Relaxed surfaces of Ba2CsTlV2O8 (P3)

Miller indices refer to the conventional cell with roughly a = 6.2 Å, c = 8.0 Å. A slab's termination, or an adsorbate's site, needn't be the most stable one. Unless it was free, the lattice is the bulk crystal's, which may come from another functional.

A (01-11) slab (6 Ba, 3 Cs, 24 O, 3 Tl and 6 V atoms), relaxed in r2SCAN with the first 16 atoms held:
42
Lattice="6.3154 0 0 -3.1577 9.5836 0 0 0 29.7937" pbc="T T F"
Cs 3.158 6.311 12.621
Ba 0 9.419 12.681
O -2.653 9.476 12.963
O 0 7.332 14.131
O 4.713 0.978 14.525
V 0 0.317 14.566
O -1.203 4.812 14.609
Ba 3.158 3.155 14.814
O 1.507 5.113 15.042
V 0 5.938 15.1
O 1.098 1.477 15.242
O 3.158 8.531 15.519
O -0.304 6.302 16.753
Tl 3.158 6.519 16.917
Cs 0 9.432 17.113
Ba 0 2.957 17.172
O 1.582 7.443 8.503
O 3.393 2.79 8.64
Ba 3.292 5.354 8.818
O -1.213 7.269 9.578
V 0.512 6.988 9.751
O 0.857 5.34 9.991
Ba 3.219 9.302 10.053
V 3.349 2.402 10.273
O 1.913 1.548 10.749
O 4.715 1.482 10.815
O 3.455 3.922 11.05
O 1.179 7.875 11.069
Tl 0.111 3.319 11.738
O 3.572 2.797 17.31
O 0.135 0.947 18.681
V 3.293 3.334 18.938
O 1.78 4.178 18.971
O 1.745 8.219 19.24
O 4.695 4.243 19.321
Ba 0.04 6.276 19.264
O -1.683 8.162 19.411
V 3.201 9.101 19.622
O 3.198 2.024 20.004
Tl 0.327 9.463 21.137
O 6.181 0.003 21.228
Cs 0.288 2.715 21.201

A (01-11) slab (12 Ba, 6 Cs, 48 O, 6 Tl and 12 V atoms), relaxed in r2SCAN with the first 34 atoms held:
84
Lattice="10.0904 0 0 3.9527 11.9964 0 0 0 29.8536" pbc="T T F"
Tl 5.203 4.935 12.486
Tl 7.18 10.933 12.486
Cs 6.982 1.024 12.681
Ba 10.922 3.051 12.741
Cs 8.958 7.022 12.681
Ba 12.899 9.049 12.741
O 11.807 5.553 13.022
O 13.783 11.551 13.022
O 8.94 3.704 14.191
O 10.917 9.702 14.191
O 1.43 1.216 14.585
V 2.278 5.899 14.626
O 3.407 7.215 14.585
V 4.254 11.897 14.626
O 6.924 5.635 14.669
O 8.9 11.633 14.669
Ba 3.985 2.012 14.874
Ba 5.961 8.01 14.874
O 6.361 2.967 15.101
O 8.337 8.965 15.101
V 7.617 4.14 15.16
V 9.593 10.138 15.16
O 3.035 4.493 15.302
O 5.012 10.491 15.302
O 9.09 0.329 15.578
O 11.067 6.328 15.578
O 8.057 4.315 16.813
O 10.034 10.313 16.813
Tl 7.18 0.959 16.977
Tl 9.156 6.957 16.977
Cs 10.934 3.047 17.172
Ba 4.784 5.073 17.232
Cs 12.911 9.045 17.172
Ba 6.761 11.071 17.232
Ba 8.47 6.796 8.314
O 9.719 9.075 8.381
Cs 7.106 10.753 8.492
O 3.792 1.738 8.707
O 7.585 3.921 8.67
Ba 6.293 1.519 9.149
O 11.599 11.201 9.151
O 6.578 7.798 9.352
V 10.484 9.951 9.66
O 9.63 5.276 9.977
V 8.4 4.033 10.16
V 3.279 2.131 10.292
O 4.916 9.775 10.358
O 9.279 10.862 10.427
Ba 13.86 11.993 10.446
O 2.523 3.65 10.489
Ba 12.084 6.098 10.497
O 8.95 2.448 10.631
V 5.551 8.223 10.674
O 11.244 8.805 10.709
O 2.163 0.959 10.893
O 4.241 7.153 10.954
O 4.735 2.109 11.186
O 7.322 4.583 11.306
O 6.399 8.345 12.135
O 3.532 1.685 17.243
O 5.497 7.754 17.314
O 2.543 5.749 18.111
O 4.763 11.722 18.593
O 8.853 1.728 18.706
O 5.448 2.974 18.83
V 4.144 1.847 18.879
V 6.171 7.852 18.92
O 7.432 9.048 18.901
O 6.67 6.254 19.223
O 12.187 11.053 19.25
O 4.51 0.233 19.339
V 9.466 0.253 19.412
O 11.182 7.719 19.448
Ba 9.924 10.023 19.426
Ba 7.889 3.947 19.482
V 11.675 6.059 19.473
O 10.362 4.926 19.554
O 2.896 2.424 19.837
O 4.971 8.359 19.992
O 2.525 5.835 20.881
O 9.85 0.517 21.01
Cs 6.175 11.187 21.168
Tl 2.976 8.238 21.343
Tl 1.493 3.547 21.439
